Relaxed surfaces of As6Cd7Ca8Se6 (Pm)

Miller indices refer to the conventional cell with roughly a = 7.4 Å, b = 4.3 Å, c = 21.3 Å, beta = 96.7°. A slab's termination, or an adsorbate's site, needn't be the most stable one. Unless it was free, the lattice is the bulk crystal's, which may come from another functional.

A (001) slab (6 As, 8 Ca, 7 Cd and 6 Se atoms), relaxed in r2SCAN+rVV10 with the first 14 atoms held:
27
Lattice="4.3145 0 0 0 7.4892 0 0 0 34.4189" pbc="T T F"
As 0 4.974 12.374
As 2.157 1.229 12.483
Ca 0 2.484 14.177
Ca 2.157 6.215 14.157
Se 2.157 3.734 15.807
Se 0 7.464 15.802
Ca 2.157 1.225 17.484
Ca 0 4.98 17.492
Se 0 2.478 19.129
Se 2.157 6.225 19.129
Ca 2.157 3.725 20.813
Ca 0 7.474 20.815
Se 0 4.989 22.44
Se 2.157 1.218 22.468
Cd 0 2.473 7.957
As 2.157 3.858 8.533
As 0 7.42 8.484
Cd 2.157 1.03 9.581
Cd 0 5.116 9.652
Cd 2.157 3.646 11.395
Cd 0 0.051 11.454
Ca 0 2.483 24.116
Ca 2.157 6.221 24.119
As 2.157 3.726 25.93
As 0 7.472 25.933
Cd 2.157 1.232 26.591
Cd 0 4.978 26.592

A (001) slab (6 As, 8 Ca, 7 Cd and 6 Se atoms), relaxed in r2SCAN+rVV10 with the first 14 atoms held:
27
Lattice="4.3145 0 0 0 7.4892 0 0 0 34.1247" pbc="T T F"
Se 0 2.517 11.837
Se 2.157 6.276 11.842
Ca 0 0.033 13.527
Ca 2.157 3.767 13.519
Se 2.157 1.278 15.164
Se 0 5.02 15.164
Ca 0 2.527 16.849
Ca 2.157 6.268 16.848
Se 0 0.042 18.475
Se 2.157 3.76 18.503
Ca 2.157 1.246 20.173
Ca 0 5.056 20.163
As 2.157 6.311 21.828
As 0 2.473 21.919
Cd 0 2.523 7.711
Cd 2.157 6.265 7.707
As 0 0.027 8.366
As 2.157 3.774 8.374
Ca 2.157 1.272 10.183
Ca 0 5.022 10.19
Cd 2.157 3.887 22.789
Cd 0 7.309 22.987
Cd 0 2.429 24.498
As 2.157 3.693 25.843
As 0 0.118 25.869
Cd 0 5.119 25.896
Cd 2.157 1.188 26.62

A (10-2) slab (12 As, 16 Ca, 14 Cd and 12 Se atoms), relaxed in r2SCAN+rVV10 with the first 24 atoms held:
54
Lattice="4.3145 0 0 0 24.4226 0 0 0 27.4267" pbc="T T F"
As 2.157 12.764 11.336
Ca 0 10.667 11.553
Se 2.157 8.627 11.799
Ca 0 6.542 12.013
As 0 16.718 12.233
Se 2.157 4.5 12.251
Ca 0 2.413 12.468
Se 2.157 0.362 12.687
Cd 2.157 15.319 12.774
Ca 0 22.696 12.957
As 2.157 20.624 13.189
Cd 0 19.161 13.471
Cd 2.157 12.384 13.956
As 0 10.95 14.614
Ca 2.157 8.784 14.774
Cd 0 16.407 14.943
Se 0 6.732 15.011
Ca 2.157 4.648 15.231
Se 0 2.594 15.472
As 2.157 14.796 15.495
Ca 2.157 0.509 15.688
Se 0 22.889 15.947
Cd 0 13.325 16.126
Ca 2.157 20.814 16.119
Cd 2.157 16.051 7.915
As 0 14.598 8.002
Ca 2.157 12.43 8.449
As 2.157 18.653 8.351
Se 0 10.384 8.578
Cd 0 20.232 8.555
Ca 2.157 8.342 8.943
Se 0 6.282 9.05
Ca 2.157 4.263 9.398
Se 0 2.207 9.496
As 0 22.548 9.674
Ca 2.157 0.229 9.775
Cd 0 17.533 9.787
Cd 0 14.242 10.655
Cd 2.157 21.267 10.685
As 0 18.687 16.253
Cd 0 10.194 17.155
Cd 2.157 17.274 17.19
Ca 0 6.865 17.938
As 2.157 8.95 18.031
Se 2.157 4.864 18.192
Ca 0 2.813 18.329
Se 2.157 0.794 18.655
As 0 12.91 18.759
Ca 0 23.143 18.785
Cd 2.157 11.538 18.88
Se 2.157 21.1 19.073
Ca 0 19.017 19.268
Cd 0 15.437 19.428
As 2.157 16.926 19.781

A (10-3) slab (12 As, 16 Ca, 14 Cd and 12 Se atoms), relaxed in r2SCAN+rVV10 with the first 25 atoms held:
54
Lattice="4.3145 0 0 0 28.9625 0 0 0 25.1776" pbc="T T F"
Ca 2.157 3.066 10.459
Cd 2.157 28.348 10.619
Se 0 5.127 10.753
Ca 2.157 7.177 10.955
Se 0 9.258 11.209
As 0 23.748 11.194
Ca 2.157 11.313 11.431
Cd 2.157 22.263 11.411
Se 0 13.394 11.68
Ca 2.157 15.447 11.906
Cd 2.157 19.14 11.909
As 0 17.595 12.232
Cd 0 25.854 12.945
As 2.157 27.343 12.996
Ca 0 0.453 13.231
Se 2.157 2.549 13.432
Ca 0 4.597 13.675
Cd 0 22.842 13.767
Se 2.157 6.68 13.928
As 2.157 21.148 13.947
Ca 0 8.724 14.151
Cd 0 19.573 14.234
Se 2.157 10.804 14.406
Ca 0 12.847 14.62
Cd 0 16.467 14.665
As 2.157 3.606 7.389
Cd 0 2.313 7.816
Ca 0 5.62 7.86
Se 2.157 7.66 8.025
Cd 0 28.334 8.158
As 2.157 26.682 8.267
Ca 0 9.635 8.374
Se 2.157 11.735 8.478
Ca 0 13.7 8.841
Se 2.157 15.853 8.953
Ca 0 17.782 9.305
As 2.157 20.073 9.309
Cd 0 25.494 9.278
Cd 0 21.491 9.48
As 0 1.001 10.262
As 2.157 14.967 14.895
As 0 24.769 15.722
Ca 2.157 27.126 15.842
Cd 2.157 23.318 15.85
Se 0 0.075 16.21
Ca 2.157 2.235 16.284
Cd 2.157 17.311 16.498
Se 0 4.193 16.632
As 0 18.679 16.7
Ca 2.157 6.308 16.762
Se 0 8.271 17.094
Ca 2.157 10.34 17.286
Cd 2.157 13.667 17.256
As 0 12.356 17.697
